Relaxed surfaces of FeN (P42/mnm)

Miller indices refer to the conventional cell with roughly a = 5.4 Å, c = 3.1 Å. A slab's termination, or an adsorbate's site, needn't be the most stable one. Unless it was free, the lattice is the bulk crystal's, which may come from another functional.

A (100) slab (16 Fe and 16 N atoms), relaxed in r2SCAN with the first 16 atoms held:
32
Lattice="5.4387 0 0 0 6.2597 0 0 0 23.1546" pbc="T T F"
Fe 1.788 1.565 9.789
Fe 1.788 4.695 9.789
N 3.741 1.565 9.88
N 3.741 4.695 9.88
N 1.022 0 10.555
Fe 4.507 0 10.646
N 1.022 3.13 10.555
Fe 4.507 3.13 10.646
Fe 0.931 0 12.509
Fe 0.931 3.13 12.509
N 4.417 0 12.599
N 4.417 3.13 12.599
N 1.697 1.565 13.275
N 1.697 4.695 13.275
Fe 3.651 1.565 13.365
Fe 3.651 4.695 13.365
Fe 0.806 0.021 7.341
N 4.426 3.111 7.266
Fe 0.806 3.151 7.341
N 4.426 6.241 7.266
N 1.708 1.577 7.815
N 1.708 4.706 7.815
Fe 3.679 1.614 7.909
Fe 3.679 4.743 7.909
Fe 1.76 1.614 15.246
Fe 1.76 4.743 15.246
N 3.73 1.577 15.34
N 3.73 4.706 15.34
Fe 4.633 0.021 15.814
Fe 4.633 3.151 15.814
N 1.013 3.111 15.888
N 1.013 6.241 15.888

A (210) slab (40 Fe and 40 N atoms), relaxed in r2SCAN with the first 32 atoms held:
80
Lattice="6.2597 0 0 0 12.1614 0 0 0 26.2344" pbc="T T F"
N 1.565 10.488 10.84
N 4.695 10.488 10.84
N 0 3.803 11.142
N 3.13 3.803 11.142
Fe 1.565 4.831 11.485
Fe 4.695 4.831 11.485
Fe 0 2.016 11.935
Fe 3.13 2.016 11.935
Fe 0 10.146 11.868
Fe 3.13 10.146 11.868
Fe 1.565 7.33 12.318
Fe 4.695 7.33 12.318
N 0 8.358 12.66
N 3.13 8.358 12.66
N 1.565 1.673 12.962
N 4.695 1.673 12.962
N 1.565 5.624 13.272
N 4.695 5.624 13.272
N 0 11.1 13.574
N 3.13 11.1 13.574
Fe 1.565 12.128 13.917
Fe 4.695 12.128 13.917
Fe 0 5.281 14.3
Fe 3.13 5.281 14.3
Fe 0 9.313 14.367
Fe 3.13 9.313 14.367
Fe 1.565 2.466 14.75
Fe 4.695 2.466 14.75
N 0 3.493 15.092
N 3.13 3.493 15.092
N 1.565 8.97 15.395
N 4.695 8.97 15.395
N 0.015 5.847 8.074
N 3.145 5.848 8.073
Fe 3.081 0.439 8.187
Fe 6.211 0.439 8.187
N 1.51 11.641 8.16
N 4.64 11.641 8.16
N 1.586 3.346 8.496
N 4.715 3.347 8.496
Fe 1.565 5.158 8.565
Fe 4.694 5.159 8.565
N 3.07 8.862 8.864
N 6.199 8.862 8.864
Fe 1.565 9.81 8.984
Fe 4.695 9.81 8.984
Fe 3.108 2.99 9.398
Fe 6.237 2.991 9.397
Fe 0.057 7.14 9.473
Fe 3.187 7.14 9.473
Fe 1.536 0.05 10.116
Fe 4.666 0.05 10.116
N 3.126 1.175 10.102
N 6.256 1.175 10.102
N 1.601 6.521 10.466
N 4.73 6.521 10.466
N 1.601 0.776 15.768
N 4.73 0.776 15.768
N 3.126 6.122 16.133
N 6.256 6.122 16.132
Fe 1.536 7.247 16.119
Fe 4.665 7.247 16.119
Fe 0.057 0.157 16.762
Fe 3.187 0.157 16.761
Fe 3.107 4.306 16.837
Fe 6.237 4.306 16.837
Fe 1.565 9.648 17.25
Fe 4.695 9.648 17.25
N 3.069 10.596 17.37
N 6.199 10.596 17.371
Fe 1.565 2.138 17.67
Fe 4.695 2.139 17.669
N 1.585 3.95 17.739
N 4.716 3.951 17.738
Fe 3.081 6.858 18.048
Fe 6.211 6.858 18.047
N 1.51 7.817 18.074
N 4.639 7.817 18.074
N 0.015 1.449 18.161
N 3.145 1.45 18.16

A (110) slab (24 Fe and 24 N atoms, net moment 4.1 μB), relaxed in r2SCAN with the first 16 atoms held:
48
Lattice="6.2597 0 0 0 7.6915 0 0 0 26.6325" pbc="T T F"
N 1.565 0 11.871
N 4.695 0 11.871
Fe 0 3.846 11.999
Fe 3.13 3.846 11.999
Fe 1.565 1.317 13.316
Fe 4.695 1.317 13.316
N 0 2.4 13.316
N 3.13 2.4 13.316
N 0 5.291 13.316
N 3.13 5.291 13.316
Fe 1.565 6.374 13.316
Fe 4.695 6.374 13.316
Fe 0 3.846 14.633
Fe 3.13 3.846 14.633
N 1.565 0 14.762
N 4.695 0 14.762
N 1.429 0.011 7.391
N 4.831 7.681 7.391
Fe 3.13 0 8.077
Fe 0 0 8.206
N 3.151 1.43 9.411
N 6.206 1.4 9.413
N 0.054 6.292 9.413
N 3.109 6.261 9.411
Fe 4.705 2.488 9.579
Fe 1.555 5.204 9.579
Fe 1.566 2.357 9.722
Fe 4.694 5.335 9.722
Fe 0 0 10.794
Fe 3.13 0 10.759
N 1.567 3.844 10.899
N 4.692 3.847 10.899
N 1.563 3.844 15.734
N 4.697 3.847 15.734
Fe 3.13 0 15.839
Fe 0 0 15.873
Fe 1.564 2.357 16.91
Fe 4.696 5.335 16.91
Fe 4.685 2.488 17.054
Fe 1.575 5.204 17.054
N 3.184 1.4 17.22
N 6.238 1.43 17.222
N 0.021 6.261 17.222
N 3.076 6.292 17.22
Fe 3.13 0 18.427
Fe 0 0 18.555
N 1.701 0.011 19.242
N 4.558 7.681 19.242

A (310) slab (48 Fe and 48 N atoms), relaxed in r2SCAN with the first 48 atoms held:
96
Lattice="6.2597 0 0 0 17.1988 0 0 0 24.8865" pbc="T T F"
N 1.565 5.806 10.291
N 4.695 5.806 10.291
Fe 0 14.348 10.405
Fe 3.13 14.348 10.405
N 0 3.013 10.51
N 3.13 3.013 10.51
Fe 1.565 11.497 10.452
Fe 4.695 11.497 10.452
N 0 12.466 10.937
N 3.13 12.466 10.937
Fe 0 1.131 11.042
Fe 3.13 1.131 11.042
Fe 1.565 3.981 10.994
Fe 4.695 3.981 10.994
N 1.565 9.673 11.156
N 4.695 9.673 11.156
N 1.565 0.646 12.01
N 4.695 0.646 12.01
Fe 0 9.188 12.125
Fe 3.13 9.188 12.125
Fe 1.565 6.338 12.172
Fe 4.695 6.338 12.172
N 0 15.052 12.23
N 3.13 15.052 12.23
N 0 7.307 12.657
N 3.13 7.307 12.657
Fe 1.565 16.021 12.714
Fe 4.695 16.021 12.714
Fe 0 13.17 12.761
Fe 3.13 13.17 12.761
N 1.565 4.513 12.876
N 4.695 4.513 12.876
N 1.565 12.686 13.73
N 4.695 12.686 13.73
Fe 0 4.029 13.845
Fe 3.13 4.029 13.845
Fe 1.565 1.178 13.892
Fe 4.695 1.178 13.892
N 0 9.892 13.95
N 3.13 9.892 13.95
N 0 2.147 14.377
N 3.13 2.147 14.377
Fe 1.565 10.861 14.434
Fe 4.695 10.861 14.434
Fe 0 8.01 14.481
Fe 3.13 8.01 14.481
N 1.565 16.552 14.596
N 4.695 16.552 14.596
N 3.001 13.484 7.117
N 6.131 13.484 7.117
Fe 1.469 14.103 7.724
Fe 4.599 14.103 7.724
Fe 0.166 11.82 7.91
Fe 3.296 11.82 7.91
N 1.546 2.692 8.095
N 4.676 2.692 8.095
N 1.713 10.978 8.56
N 4.843 10.978 8.56
Fe 3.111 2.34 8.738
Fe 6.241 2.34 8.738
N 0.013 8.205 8.91
N 3.143 8.205 8.91
Fe 1.516 16.685 8.91
Fe 4.646 16.685 8.91
N 3.103 0.48 9.199
N 6.233 0.48 9.198
Fe 1.655 9.138 9.248
Fe 4.785 9.138 9.248
N 1.562 14.879 9.444
N 4.692 14.879 9.444
Fe 0.012 6.49 9.506
Fe 3.142 6.49 9.506
N 1.562 7.48 15.442
N 4.692 7.48 15.442
Fe 0.012 15.868 15.381
Fe 3.142 15.868 15.381
Fe 1.655 13.221 15.638
Fe 4.785 13.221 15.638
N 3.103 4.679 15.688
N 6.233 4.679 15.688
Fe 1.516 5.674 15.976
Fe 4.646 5.674 15.976
N 0.013 14.154 15.976
N 3.143 14.154 15.976
Fe 3.111 2.819 16.148
Fe 6.241 2.819 16.148
N 1.713 11.381 16.326
N 4.843 11.381 16.326
N 1.546 2.467 16.791
N 4.676 2.467 16.791
Fe 0.166 10.539 16.976
Fe 3.296 10.538 16.976
Fe 1.469 8.256 17.163
Fe 4.599 8.256 17.162
N 3.001 8.875 17.769
N 6.131 8.875 17.769
